Relaxed structures from a DFT study of H2 adsorbed on Rh(111) precovered with 1.3 acac per nm²

They can include metastable forms and reference structures, such as a clean host or a free molecule. Learned potentials proposed many of the starting structures, and made any amorphous part.

A slab (C10H16O4Rh100), relaxed in rev-vdW-DF2 with the first 50 atoms held:
130
Lattice="13.4753 0 0 -6.7377 11.67 0 0 0 25" pbc="T T F"
Rh 0 1.556 6
Rh 2.695 1.556 6
Rh 5.39 1.556 6
Rh 8.085 1.556 6
Rh 10.78 1.556 6
Rh -1.347 3.89 6
Rh 1.348 3.89 6
Rh 4.043 3.89 6
Rh 6.738 3.89 6
Rh 9.433 3.89 6
Rh -2.695 6.224 6
Rh 0 6.224 6
Rh 2.695 6.224 6
Rh 5.39 6.224 6
Rh 8.085 6.224 6
Rh -4.043 8.558 6
Rh -1.347 8.558 6
Rh 1.348 8.558 6
Rh 4.043 8.558 6
Rh 6.738 8.558 6
Rh -5.39 10.892 6
Rh -2.695 10.892 6
Rh 0 10.892 6
Rh 2.695 10.892 6
Rh 5.39 10.892 6
Rh 1.348 0.778 8.2
Rh 4.043 0.778 8.2
Rh 6.738 0.778 8.2
Rh 9.433 0.778 8.2
Rh 12.128 0.778 8.2
Rh 0 3.112 8.2
Rh 2.695 3.112 8.2
Rh 5.39 3.112 8.2
Rh 8.085 3.112 8.2
Rh 10.78 3.112 8.2
Rh -1.347 5.446 8.2
Rh 1.348 5.446 8.2
Rh 4.043 5.446 8.2
Rh 6.738 5.446 8.2
Rh 9.433 5.446 8.2
Rh -2.695 7.78 8.2
Rh 0 7.78 8.2
Rh 2.695 7.78 8.2
Rh 5.39 7.78 8.2
Rh 8.085 7.78 8.2
Rh -4.043 10.114 8.2
Rh -1.347 10.114 8.2
Rh 1.348 10.114 8.2
Rh 4.043 10.114 8.2
Rh 6.738 10.114 8.2
Rh 4.036 2.333 10.35
Rh 6.74 2.338 10.349
Rh 1.343 6.997 10.346
Rh -1.347 11.666 10.348
Rh 0.003 0.006 10.404
Rh 10.788 -0.001 10.369
Rh -1.343 2.336 10.372
Rh 1.329 2.316 10.367
Rh 9.441 2.333 10.353
Rh -2.672 4.667 10.42
Rh 0.002 4.66 10.356
Rh 2.69 4.663 10.351
Rh 5.388 4.675 10.353
Rh 8.097 4.675 10.355
Rh -4.029 7.004 10.377
Rh -1.352 6.974 10.396
Rh 4.014 6.994 10.399
Rh 6.736 7.009 10.356
Rh -5.369 9.322 10.391
Rh -2.692 9.326 10.356
Rh -0.004 9.329 10.354
Rh 2.696 9.341 10.352
Rh 5.396 9.345 10.37
Rh -4.032 11.65 10.391
Rh 1.323 11.655 10.401
Rh 2.708 1.58 12.515
Rh 5.401 1.615 12.511
Rh 8.08 1.58 12.525
Rh 10.743 1.562 12.512
Rh 1.381 3.879 12.542
Rh 4.067 3.897 12.513
Rh 6.744 3.904 12.526
Rh 9.411 3.882 12.525
Rh 5.381 6.223 12.528
Rh 8.054 6.214 12.516
Rh 0.027 6.297 12.532
Rh 6.737 8.539 12.524
Rh -1.333 8.568 12.532
Rh 1.378 8.603 12.506
Rh 4.045 8.558 12.526
Rh -5.366 10.888 12.524
Rh 2.673 10.901 12.531
Rh 0.015 1.563 12.597
Rh -2.687 6.226 12.581
Rh 2.684 6.237 12.611
Rh -0.018 10.918 12.607
Rh -2.69 10.974 12.557
Rh -1.33 3.883 12.694
Rh -4.032 8.563 12.727
Rh 5.383 10.871 12.654
O 1.242 5.927 14.257
O -1.473 10.596 14.255
H 5.824 10.794 14.272
H 4.907 10.968 14.262
C 1.024 4.573 14.488
C -1.663 9.236 14.49
O -0.248 1.88 14.608
C -0.436 4.286 14.631
O -2.883 6.521 14.608
C -3.116 8.922 14.661
C -0.973 2.968 14.809
C -3.629 7.592 14.826
H -1.029 5.109 15.053
H -3.7 9.729 15.124
H 10.642 1.94 15.198
H 3.019 4.213 15.236
H 8.025 6.502 15.213
H 0.353 8.909 15.2
C 1.977 3.977 15.501
C -0.681 8.668 15.49
C 11.234 2.778 15.603
H 1.852 2.887 15.556
H 10.619 3.688 15.613
C 8.59 7.354 15.626
H -0.786 7.578 15.563
H 7.942 8.239 15.654
H 1.764 4.413 16.495
H -0.876 9.117 16.482
H 11.51 2.517 16.641
H 8.883 7.088 16.657

A slab (C10H16O4Rh100), relaxed in rev-vdW-DF2 with the first 50 atoms held:
130
Lattice="13.4753 0 0 -6.7377 11.67 0 0 0 25" pbc="T T F"
Rh 0 1.556 6
Rh 2.695 1.556 6
Rh 5.39 1.556 6
Rh 8.085 1.556 6
Rh 10.78 1.556 6
Rh -1.347 3.89 6
Rh 1.348 3.89 6
Rh 4.043 3.89 6
Rh 6.738 3.89 6
Rh 9.433 3.89 6
Rh -2.695 6.224 6
Rh 0 6.224 6
Rh 2.695 6.224 6
Rh 5.39 6.224 6
Rh 8.085 6.224 6
Rh -4.043 8.558 6
Rh -1.347 8.558 6
Rh 1.348 8.558 6
Rh 4.043 8.558 6
Rh 6.738 8.558 6
Rh -5.39 10.892 6
Rh -2.695 10.892 6
Rh 0 10.892 6
Rh 2.695 10.892 6
Rh 5.39 10.892 6
Rh 1.348 0.778 8.2
Rh 4.043 0.778 8.2
Rh 6.738 0.778 8.2
Rh 9.433 0.778 8.2
Rh 12.128 0.778 8.2
Rh 0 3.112 8.2
Rh 2.695 3.112 8.2
Rh 5.39 3.112 8.2
Rh 8.085 3.112 8.2
Rh 10.78 3.112 8.2
Rh -1.347 5.446 8.2
Rh 1.348 5.446 8.2
Rh 4.043 5.446 8.2
Rh 6.738 5.446 8.2
Rh 9.433 5.446 8.2
Rh -2.695 7.78 8.2
Rh 0 7.78 8.2
Rh 2.695 7.78 8.2
Rh 5.39 7.78 8.2
Rh 8.085 7.78 8.2
Rh -4.043 10.114 8.2
Rh -1.347 10.114 8.2
Rh 1.348 10.114 8.2
Rh 4.043 10.114 8.2
Rh 6.738 10.114 8.2
Rh 5.391 4.663 10.348
Rh 4.037 7.002 10.35
Rh 6.74 7.006 10.349
Rh 1.345 11.666 10.347
Rh 2.708 0.001 10.376
Rh 13.471 0.004 10.355
Rh 1.366 2.317 10.39
Rh 4.045 2.324 10.357
Rh 6.738 2.326 10.355
Rh 9.441 2.329 10.368
Rh 12.127 2.333 10.37
Rh -2.696 4.667 10.354
Rh 0.003 4.674 10.392
Rh 2.71 4.651 10.387
Rh 8.06 4.651 10.401
Rh -4.038 7.006 10.35
Rh -1.344 7.007 10.369
Rh 1.329 6.988 10.366
Rh -5.38 9.344 10.354
Rh -2.672 9.336 10.421
Rh 0.002 9.329 10.357
Rh 2.692 9.336 10.354
Rh 5.387 9.348 10.355
Rh -1.351 11.643 10.396
Rh 4.014 11.666 10.413
Rh 0.009 1.558 12.524
Rh 5.402 1.568 12.534
Rh 8.097 1.602 12.503
Rh -1.347 3.899 12.527
Rh 1.357 3.887 12.522
Rh 9.419 3.915 12.527
Rh -2.724 6.217 12.513
Rh 2.705 6.245 12.514
Rh 8.082 6.248 12.524
Rh 5.4 6.281 12.511
Rh -4.064 8.549 12.524
Rh 1.377 8.542 12.543
Rh 4.065 8.561 12.514
Rh 6.745 8.571 12.526
Rh -5.42 10.884 12.517
Rh 5.392 10.883 12.526
Rh 0.022 10.961 12.536
Rh 6.716 3.919 12.606
Rh 4.045 3.973 12.557
Rh 0.008 6.216 12.601
Rh -2.689 10.894 12.583
Rh 2.672 10.886 12.606
Rh 2.702 1.564 12.724
Rh 10.792 1.577 12.675
Rh -1.334 8.546 12.69
H 10.624 1.157 14.276
H 10.978 2.044 14.265
O 5.257 3.592 14.259
O 1.219 10.58 14.268
C 5.065 2.233 14.493
C 1.003 9.225 14.493
O -0.267 6.526 14.606
C -0.456 8.934 14.633
O -2.894 11.188 14.61
C 3.611 1.919 14.661
C 3.098 0.59 14.827
C -0.991 7.613 14.81
H 3.026 2.727 15.122
H -1.052 9.753 15.057
H 7.078 1.905 15.206
H -2.84 6.571 15.204
H 2.996 8.864 15.245
H -5.463 11.172 15.21
C 6.043 1.663 15.495
C 1.954 8.626 15.506
C 1.84 0.354 15.624
H 5.939 0.573 15.566
H 1.193 1.241 15.648
C -2.26 7.42 15.602
H 1.831 7.536 15.556
H -2.882 8.325 15.601
H 5.847 2.112 16.486
H 1.738 9.058 16.501
H -1.984 7.172 16.642
H 2.13 0.09 16.656

A slab (C10H16O4Rh100), relaxed in rev-vdW-DF2 with the first 50 atoms held:
130
Lattice="13.4753 0 0 -6.7377 11.67 0 0 0 25" pbc="T T F"
Rh 0 1.556 6
Rh 2.695 1.556 6
Rh 5.39 1.556 6
Rh 8.085 1.556 6
Rh 10.78 1.556 6
Rh -1.347 3.89 6
Rh 1.348 3.89 6
Rh 4.043 3.89 6
Rh 6.738 3.89 6
Rh 9.433 3.89 6
Rh -2.695 6.224 6
Rh 0 6.224 6
Rh 2.695 6.224 6
Rh 5.39 6.224 6
Rh 8.085 6.224 6
Rh -4.043 8.558 6
Rh -1.347 8.558 6
Rh 1.348 8.558 6
Rh 4.043 8.558 6
Rh 6.738 8.558 6
Rh -5.39 10.892 6
Rh -2.695 10.892 6
Rh 0 10.892 6
Rh 2.695 10.892 6
Rh 5.39 10.892 6
Rh 1.348 0.778 8.2
Rh 4.043 0.778 8.2
Rh 6.738 0.778 8.2
Rh 9.433 0.778 8.2
Rh 12.128 0.778 8.2
Rh 0 3.112 8.2
Rh 2.695 3.112 8.2
Rh 5.39 3.112 8.2
Rh 8.085 3.112 8.2
Rh 10.78 3.112 8.2
Rh -1.347 5.446 8.2
Rh 1.348 5.446 8.2
Rh 4.043 5.446 8.2
Rh 6.738 5.446 8.2
Rh 9.433 5.446 8.2
Rh -2.695 7.78 8.2
Rh 0 7.78 8.2
Rh 2.695 7.78 8.2
Rh 5.39 7.78 8.2
Rh 8.085 7.78 8.2
Rh -4.043 10.114 8.2
Rh -1.347 10.114 8.2
Rh 1.348 10.114 8.2
Rh 4.043 10.114 8.2
Rh 6.738 10.114 8.2
Rh 9.424 2.331 10.347
Rh 8.087 9.329 10.35
Rh -4.041 11.666 10.349
Rh 4.035 11.668 10.349
Rh 8.065 0.021 10.405
Rh -1.347 2.331 10.352
Rh 1.344 2.333 10.357
Rh 4.044 2.341 10.351
Rh 6.733 2.339 10.352
Rh 0.007 4.675 10.351
Rh 2.695 4.686 10.368
Rh 5.385 4.695 10.364
Rh 8.077 4.669 10.36
Rh 10.76 4.659 10.386
Rh -1.346 6.995 10.358
Rh 1.353 7.03 10.409
Rh 4.04 7.014 10.434
Rh 6.739 6.992 10.374
Rh 9.409 6.987 10.392
Rh -2.689 9.328 10.354
Rh 0.013 9.339 10.377
Rh 2.691 9.337 10.358
Rh 5.385 9.327 10.352
Rh 6.709 11.65 10.399
Rh -1.331 11.659 10.384
Rh 0.01 1.547 12.53
Rh 2.696 1.546 12.521
Rh 5.363 1.549 12.512
Rh 10.831 1.558 12.503
Rh 4.039 3.848 12.512
Rh -1.315 3.889 12.524
Rh 1.336 3.857 12.527
Rh 6.709 3.87 12.548
Rh 9.502 3.855 12.545
Rh -2.681 6.219 12.523
Rh -0.02 6.211 12.534
Rh -1.366 8.54 12.515
Rh -4.024 8.566 12.53
Rh 4.108 8.553 12.543
Rh 6.795 8.572 12.502
Rh -5.364 10.893 12.523
Rh -2.708 10.884 12.523
Rh 2.709 10.916 12.53
Rh 8.112 1.592 12.581
Rh 5.404 6.197 12.577
Rh 0 10.917 12.597
Rh 5.399 10.871 12.607
Rh 2.682 6.192 12.657
Rh 8.096 6.207 12.71
Rh 1.352 8.582 12.713
H 2.179 5.875 14.235
O 8.567 3.001 14.262
H 3.059 6.175 14.293
O 4.386 9.8 14.271
C 7.491 3.848 14.495
C 3.112 10.31 14.491
O 5.753 6.263 14.599
O 0.138 10.586 14.61
C 7.946 5.266 14.656
C 2.116 9.206 14.659
C 7.047 6.372 14.828
C 0.709 9.418 14.836
H 8.936 5.37 15.12
H 2.529 8.306 15.132
H 10.547 0.565 15.182
H 6.221 2.263 15.235
H -1.127 8.354 15.226
H 6.989 8.492 15.219
H 8.821 0.234 15.527
C 6.507 3.293 15.502
C 3.085 11.459 15.474
H 5.607 3.92 15.554
C 7.466 7.583 15.621
H 8.556 7.715 15.633
C -0.111 8.445 15.646
H 0.349 7.45 15.694
H 6.987 3.272 16.498
H 3.369 11.081 16.474
H 7.106 7.457 16.658
H -0.21 8.847 16.669

A slab (C10H16O4Rh100), relaxed in rev-vdW-DF2 with the first 50 atoms held:
130
Lattice="13.4753 0 0 -6.7377 11.67 0 0 0 25" pbc="T T F"
Rh 0 1.556 6
Rh 2.695 1.556 6
Rh 5.39 1.556 6
Rh 8.085 1.556 6
Rh 10.78 1.556 6
Rh -1.347 3.89 6
Rh 1.348 3.89 6
Rh 4.043 3.89 6
Rh 6.738 3.89 6
Rh 9.433 3.89 6
Rh -2.695 6.224 6
Rh 0 6.224 6
Rh 2.695 6.224 6
Rh 5.39 6.224 6
Rh 8.085 6.224 6
Rh -4.043 8.558 6
Rh -1.347 8.558 6
Rh 1.348 8.558 6
Rh 4.043 8.558 6
Rh 6.738 8.558 6
Rh -5.39 10.892 6
Rh -2.695 10.892 6
Rh 0 10.892 6
Rh 2.695 10.892 6
Rh 5.39 10.892 6
Rh 1.348 0.778 8.2
Rh 4.043 0.778 8.2
Rh 6.738 0.778 8.2
Rh 9.433 0.778 8.2
Rh 12.128 0.778 8.2
Rh 0 3.112 8.2
Rh 2.695 3.112 8.2
Rh 5.39 3.112 8.2
Rh 8.085 3.112 8.2
Rh 10.78 3.112 8.2
Rh -1.347 5.446 8.2
Rh 1.348 5.446 8.2
Rh 4.043 5.446 8.2
Rh 6.738 5.446 8.2
Rh 9.433 5.446 8.2
Rh -2.695 7.78 8.2
Rh 0 7.78 8.2
Rh 2.695 7.78 8.2
Rh 5.39 7.78 8.2
Rh 8.085 7.78 8.2
Rh -4.043 10.114 8.2
Rh -1.347 10.114 8.2
Rh 1.348 10.114 8.2
Rh 4.043 10.114 8.2
Rh 6.738 10.114 8.2
Rh 6.74 2.331 10.349
Rh 2.691 4.658 10.35
Rh 1.347 6.997 10.347
Rh 2.694 9.338 10.348
Rh -0.002 0.016 10.404
Rh 10.791 0.005 10.368
Rh -1.347 2.336 10.376
Rh 1.34 2.313 10.372
Rh 4.056 2.315 10.385
Rh 9.412 2.318 10.401
Rh -2.67 4.651 10.387
Rh 0.002 4.662 10.357
Rh 5.388 4.67 10.354
Rh 8.094 4.67 10.352
Rh -4.028 7.001 10.355
Rh -1.333 7.002 10.417
Rh 4.015 6.991 10.398
Rh 6.732 7.008 10.355
Rh -5.39 9.344 10.352
Rh -2.688 9.34 10.372
Rh -0.018 9.326 10.367
Rh 5.389 9.346 10.366
Rh -4.026 11.651 10.391
Rh -1.346 11.664 10.358
Rh 1.348 11.665 10.355
Rh 2.714 1.566 12.518
Rh 10.74 1.562 12.518
Rh 1.374 3.877 12.541
Rh 4.059 3.91 12.512
Rh 9.425 3.913 12.529
Rh 6.751 3.95 12.517
Rh -2.709 6.22 12.523
Rh 5.383 6.231 12.528
Rh 8.084 6.234 12.524
Rh 0.017 6.29 12.545
Rh -4.069 8.547 12.515
Rh 6.744 8.54 12.518
Rh 1.373 8.603 12.505
Rh 4.041 8.557 12.52
Rh -5.373 10.88 12.524
Rh 0.021 10.887 12.538
Rh 2.703 10.892 12.516
Rh 0.015 1.565 12.598
Rh 5.393 1.639 12.554
Rh 8.063 1.575 12.611
Rh 2.685 6.235 12.613
Rh -1.349 8.569 12.589
Rh -1.338 3.901 12.713
Rh -2.686 10.902 12.718
Rh 5.395 10.873 12.657
O 6.613 1.249 14.256
O 1.241 5.918 14.253
H 5.816 10.764 14.279
H 4.911 10.981 14.264
C 1.026 4.564 14.49
C -0.33 11.561 14.489
O -0.244 1.876 14.614
C -0.434 4.28 14.648
O -1.577 8.858 14.607
C -1.786 11.261 14.655
C -0.968 2.96 14.827
C -2.307 9.935 14.83
H 4.373 0.404 15.116
H -1.005 5.103 15.099
H 10.647 1.933 15.214
H 3.024 4.204 15.231
H -4.138 8.865 15.227
H 1.673 11.213 15.219
C 1.983 3.971 15.501
C 0.635 10.974 15.496
C 11.249 2.757 15.633
H 1.854 2.882 15.559
C -3.565 9.715 15.633
H 0.516 9.884 15.555
H 10.632 3.664 15.672
H -4.204 10.608 15.654
H 1.776 4.411 16.495
H 0.43 11.413 16.491
H 11.537 2.47 16.66
H -3.274 9.455 16.666

A slab (C10H16O4Rh100), relaxed in rev-vdW-DF2 with the first 50 atoms held:
130
Lattice="13.4753 0 0 -6.7377 11.67 0 0 0 25" pbc="T T F"
Rh 0 1.556 6
Rh 2.695 1.556 6
Rh 5.39 1.556 6
Rh 8.085 1.556 6
Rh 10.78 1.556 6
Rh -1.347 3.89 6
Rh 1.348 3.89 6
Rh 4.043 3.89 6
Rh 6.738 3.89 6
Rh 9.433 3.89 6
Rh -2.695 6.224 6
Rh 0 6.224 6
Rh 2.695 6.224 6
Rh 5.39 6.224 6
Rh 8.085 6.224 6
Rh -4.043 8.558 6
Rh -1.347 8.558 6
Rh 1.348 8.558 6
Rh 4.043 8.558 6
Rh 6.738 8.558 6
Rh -5.39 10.892 6
Rh -2.695 10.892 6
Rh 0 10.892 6
Rh 2.695 10.892 6
Rh 5.39 10.892 6
Rh 1.348 0.778 8.2
Rh 4.043 0.778 8.2
Rh 6.738 0.778 8.2
Rh 9.433 0.778 8.2
Rh 12.128 0.778 8.2
Rh 0 3.112 8.2
Rh 2.695 3.112 8.2
Rh 5.39 3.112 8.2
Rh 8.085 3.112 8.2
Rh 10.78 3.112 8.2
Rh -1.347 5.446 8.2
Rh 1.348 5.446 8.2
Rh 4.043 5.446 8.2
Rh 6.738 5.446 8.2
Rh 9.433 5.446 8.2
Rh -2.695 7.78 8.2
Rh 0 7.78 8.2
Rh 2.695 7.78 8.2
Rh 5.39 7.78 8.2
Rh 8.085 7.78 8.2
Rh -4.043 10.114 8.2
Rh -1.347 10.114 8.2
Rh 1.348 10.114 8.2
Rh 4.043 10.114 8.2
Rh 6.738 10.114 8.2
Rh 2.696 4.664 10.349
Rh 4.044 7.006 10.35
Rh -1.354 11.664 10.348
Rh 0.013 0.001 10.378
Rh 10.779 0.002 10.356
Rh -1.325 2.318 10.39
Rh 1.351 2.324 10.357
Rh 4.038 2.327 10.355
Rh 6.736 2.336 10.353
Rh 9.439 2.336 10.355
Rh -2.687 4.678 10.39
Rh 0.015 4.651 10.389
Rh 5.362 4.655 10.398
Rh 8.085 4.671 10.355
Rh -4.039 7.008 10.371
Rh -1.365 6.988 10.367
Rh 1.342 7.001 10.351
Rh 6.742 7.007 10.352
Rh -5.367 9.336 10.422
Rh -2.694 9.328 10.358
Rh -0.005 9.331 10.353
Rh 2.693 9.342 10.354
Rh 5.401 9.344 10.357
Rh -4.047 11.643 10.397
Rh 1.317 11.657 10.399
Rh 2.709 1.567 12.535
Rh 5.424 1.603 12.507
Rh 8.099 1.577 12.53
Rh 10.771 1.56 12.528
Rh -1.342 3.885 12.523
Rh 6.736 3.898 12.53
Rh 9.422 3.877 12.527
Rh 0.011 6.245 12.515
Rh 5.39 6.245 12.525
Rh 8.057 6.211 12.514
Rh 2.707 6.281 12.512
Rh -1.315 8.544 12.544
Rh 6.717 8.548 12.527
Rh 1.372 8.566 12.515
Rh 4.05 8.572 12.527
Rh 2.687 10.898 12.529
Rh 5.356 10.886 12.518
Rh -2.668 10.963 12.535
Rh 4.027 3.916 12.606
Rh 1.352 3.971 12.555
Rh -2.687 6.212 12.602
Rh -5.384 10.893 12.584
Rh -0.01 10.906 12.611
Rh 0.006 1.564 12.723
Rh -4.027 8.546 12.69
O 2.562 3.591 14.259
O -1.47 10.584 14.261
C 2.37 2.234 14.494
C -1.685 9.231 14.493
O -2.95 6.53 14.608
C -3.144 8.937 14.633
O -5.589 11.188 14.609
C 0.916 1.919 14.661
C 0.404 0.589 14.828
C -3.676 7.615 14.811
H 0.329 2.725 15.121
H -3.741 9.756 15.056
H 4.384 1.905 15.208
H 7.953 6.568 15.207
H 0.311 8.87 15.24
H 5.318 11.172 15.211
C 3.349 1.663 15.496
C -0.732 8.633 15.504
C 12.621 0.353 15.625
H 3.244 0.574 15.569
C 8.531 7.42 15.604
H -0.856 7.544 15.557
H 7.906 8.323 15.603
H 11.974 1.239 15.651
H 1.12 5.209 15.904
H 3.152 2.114 16.486
H 0.642 5.366 16.465
H -0.945 9.068 16.498
H 8.808 7.174 16.644
H 12.911 0.087 16.657

A slab (C10H16O4Rh100), relaxed in rev-vdW-DF2 with the first 50 atoms held:
130
Lattice="13.4753 0 0 -6.7377 11.67 0 0 0 25" pbc="T T F"
Rh 0 1.556 6
Rh 2.695 1.556 6
Rh 5.39 1.556 6
Rh 8.085 1.556 6
Rh 10.78 1.556 6
Rh -1.347 3.89 6
Rh 1.348 3.89 6
Rh 4.043 3.89 6
Rh 6.738 3.89 6
Rh 9.433 3.89 6
Rh -2.695 6.224 6
Rh 0 6.224 6
Rh 2.695 6.224 6
Rh 5.39 6.224 6
Rh 8.085 6.224 6
Rh -4.043 8.558 6
Rh -1.347 8.558 6
Rh 1.348 8.558 6
Rh 4.043 8.558 6
Rh 6.738 8.558 6
Rh -5.39 10.892 6
Rh -2.695 10.892 6
Rh 0 10.892 6
Rh 2.695 10.892 6
Rh 5.39 10.892 6
Rh 1.348 0.778 8.2
Rh 4.043 0.778 8.2
Rh 6.738 0.778 8.2
Rh 9.433 0.778 8.2
Rh 12.128 0.778 8.2
Rh 0 3.112 8.2
Rh 2.695 3.112 8.2
Rh 5.39 3.112 8.2
Rh 8.085 3.112 8.2
Rh 10.78 3.112 8.2
Rh -1.347 5.446 8.2
Rh 1.348 5.446 8.2
Rh 4.043 5.446 8.2
Rh 6.738 5.446 8.2
Rh 9.433 5.446 8.2
Rh -2.695 7.78 8.2
Rh 0 7.78 8.2
Rh 2.695 7.78 8.2
Rh 5.39 7.78 8.2
Rh 8.085 7.78 8.2
Rh -4.043 10.114 8.2
Rh -1.347 10.114 8.2
Rh 1.348 10.114 8.2
Rh 4.043 10.114 8.2
Rh 6.738 10.114 8.2
Rh -1.353 6.996 10.347
Rh -4.042 11.666 10.349
Rh 8.085 0.003 10.355
Rh 10.789 0.01 10.39
Rh 1.342 2.333 10.351
Rh 4.044 2.338 10.35
Rh 6.742 2.339 10.352
Rh 9.436 2.34 10.371
Rh 12.11 2.319 10.367
Rh -0.005 4.663 10.353
Rh 2.693 4.674 10.354
Rh 5.401 4.676 10.356
Rh 8.108 4.668 10.422
Rh 10.782 4.661 10.358
Rh 1.318 6.989 10.398
Rh 4.042 7.004 10.355
Rh 6.751 7.003 10.378
Rh 9.429 6.975 10.397
Rh -2.7 9.329 10.355
Rh -0.002 9.338 10.353
Rh 2.702 9.338 10.355
Rh 5.414 9.32 10.391
Rh 8.088 9.326 10.357
Rh -6.722 11.653 10.389
Rh -1.376 11.657 10.398
Rh 8.057 1.543 12.513
Rh 0.012 1.577 12.514
Rh 2.706 1.614 12.513
Rh 5.39 1.577 12.525
Rh -1.316 3.877 12.541
Rh 1.372 3.898 12.515
Rh 4.05 3.904 12.528
Rh 6.717 3.88 12.526
Rh 2.687 6.23 12.528
Rh 5.356 6.218 12.518
Rh -2.668 6.296 12.534
Rh -4.028 8.569 12.534
Rh -1.314 8.605 12.506
Rh 1.361 8.579 12.531
Rh 4.033 8.562 12.528
Rh -0.002 10.9 12.531
Rh 2.685 10.879 12.527
Rh 5.396 10.887 12.524
Rh 10.788 1.544 12.601
Rh -0.01 6.238 12.611
Rh 8.092 6.226 12.584
Rh -2.711 10.919 12.607
Rh -5.386 10.974 12.557
Rh 9.45 3.878 12.69
Rh 6.744 8.565 12.723
O -1.467 5.916 14.26
O -4.174 10.593 14.259
C -1.681 4.563 14.492
C -4.367 9.235 14.494
O 10.526 1.863 14.606
C 10.335 4.27 14.634
O 7.885 6.52 14.608
C 7.654 8.922 14.66
C 9.798 2.949 14.804
C 7.14 7.592 14.825
H 9.737 5.09 15.056
H 7.069 9.729 15.121
H 7.944 1.905 15.168
H 0.322 4.19 15.208
H 5.32 6.499 15.208
H -2.352 8.905 15.205
C -0.717 3.965 15.493
C -3.387 8.664 15.494
C 8.52 2.751 15.58
H -0.851 2.877 15.558
H 7.898 3.656 15.58
C 5.88 7.356 15.618
H -3.493 7.574 15.567
H 5.228 8.239 15.637
H -0.907 4.413 16.485
H -3.582 9.113 16.486
H 8.782 2.494 16.622
H 6.166 7.098 16.654
H 10.727 3.638 18.074
H 10.3 4.158 18.407

A slab (C10H16O4Rh100), relaxed in rev-vdW-DF2 with the first 50 atoms held:
130
Lattice="13.4753 0 0 -6.7377 11.67 0 0 0 25" pbc="T T F"
Rh 0 1.556 6
Rh 2.695 1.556 6
Rh 5.39 1.556 6
Rh 8.085 1.556 6
Rh 10.78 1.556 6
Rh -1.347 3.89 6
Rh 1.348 3.89 6
Rh 4.043 3.89 6
Rh 6.738 3.89 6
Rh 9.433 3.89 6
Rh -2.695 6.224 6
Rh 0 6.224 6
Rh 2.695 6.224 6
Rh 5.39 6.224 6
Rh 8.085 6.224 6
Rh -4.043 8.558 6
Rh -1.347 8.558 6
Rh 1.348 8.558 6
Rh 4.043 8.558 6
Rh 6.738 8.558 6
Rh -5.39 10.892 6
Rh -2.695 10.892 6
Rh 0 10.892 6
Rh 2.695 10.892 6
Rh 5.39 10.892 6
Rh 1.348 0.778 8.2
Rh 4.043 0.778 8.2
Rh 6.738 0.778 8.2
Rh 9.433 0.778 8.2
Rh 12.128 0.778 8.2
Rh 0 3.112 8.2
Rh 2.695 3.112 8.2
Rh 5.39 3.112 8.2
Rh 8.085 3.112 8.2
Rh 10.78 3.112 8.2
Rh -1.347 5.446 8.2
Rh 1.348 5.446 8.2
Rh 4.043 5.446 8.2
Rh 6.738 5.446 8.2
Rh 9.433 5.446 8.2
Rh -2.695 7.78 8.2
Rh 0 7.78 8.2
Rh 2.695 7.78 8.2
Rh 5.39 7.78 8.2
Rh 8.085 7.78 8.2
Rh -4.043 10.114 8.2
Rh -1.347 10.114 8.2
Rh 1.348 10.114 8.2
Rh 4.043 10.114 8.2
Rh 6.738 10.114 8.2
Rh -1.354 6.997 10.348
Rh -4.042 11.667 10.349
Rh 8.084 0.003 10.356
Rh 10.789 0.01 10.39
Rh 1.342 2.334 10.352
Rh 4.044 2.338 10.35
Rh 6.741 2.338 10.352
Rh 9.436 2.341 10.371
Rh 12.11 2.319 10.367
Rh -0.005 4.662 10.353
Rh 2.693 4.674 10.354
Rh 5.401 4.676 10.357
Rh 8.108 4.668 10.421
Rh 10.782 4.66 10.358
Rh 1.317 6.989 10.399
Rh 4.041 7.004 10.356
Rh 6.751 7.004 10.378
Rh 9.429 6.974 10.397
Rh -2.701 9.329 10.355
Rh -0.002 9.338 10.353
Rh 2.702 9.337 10.355
Rh 5.413 9.321 10.391
Rh 8.088 9.326 10.357
Rh -6.722 11.652 10.39
Rh -1.376 11.657 10.399
Rh 8.057 1.543 12.514
Rh 0.012 1.576 12.515
Rh 2.707 1.614 12.513
Rh 5.39 1.577 12.526
Rh -1.315 3.875 12.543
Rh 1.372 3.898 12.515
Rh 4.051 3.904 12.528
Rh 6.718 3.879 12.527
Rh 2.687 6.23 12.529
Rh 5.357 6.217 12.518
Rh -2.668 6.296 12.535
Rh -4.029 8.569 12.534
Rh -1.314 8.605 12.507
Rh 1.362 8.578 12.531
Rh 4.034 8.561 12.529
Rh -0.001 10.899 12.531
Rh 2.685 10.878 12.527
Rh 5.396 10.887 12.524
Rh 10.788 1.545 12.602
Rh -0.01 6.238 12.611
Rh 8.093 6.226 12.584
Rh -2.711 10.919 12.607
Rh -5.385 10.973 12.557
Rh 9.449 3.878 12.69
Rh 6.744 8.565 12.724
O -1.467 5.917 14.262
O -4.176 10.592 14.26
C -1.683 4.563 14.492
C -4.367 9.235 14.494
O 10.522 1.864 14.606
C 10.333 4.272 14.631
O 7.89 6.519 14.609
C 7.655 8.919 14.662
C 9.798 2.951 14.809
C 7.142 7.589 14.828
H 9.737 5.092 15.055
H 7.069 9.725 15.124
H 7.952 1.905 15.208
H 0.311 4.203 15.241
H 5.319 6.499 15.203
H -2.349 8.897 15.194
C -0.731 3.965 15.504
C -3.383 8.662 15.491
C 8.529 2.759 15.601
H -0.855 2.876 15.557
H 7.903 3.662 15.594
C 5.883 7.349 15.622
H -3.494 7.574 15.569
H 5.235 8.235 15.651
H -0.945 4.4 16.498
H -3.568 9.118 16.481
H 8.804 2.518 16.643
H 6.172 7.079 16.653
H 7.869 9.152 18.263
H 7.26 8.861 18.591
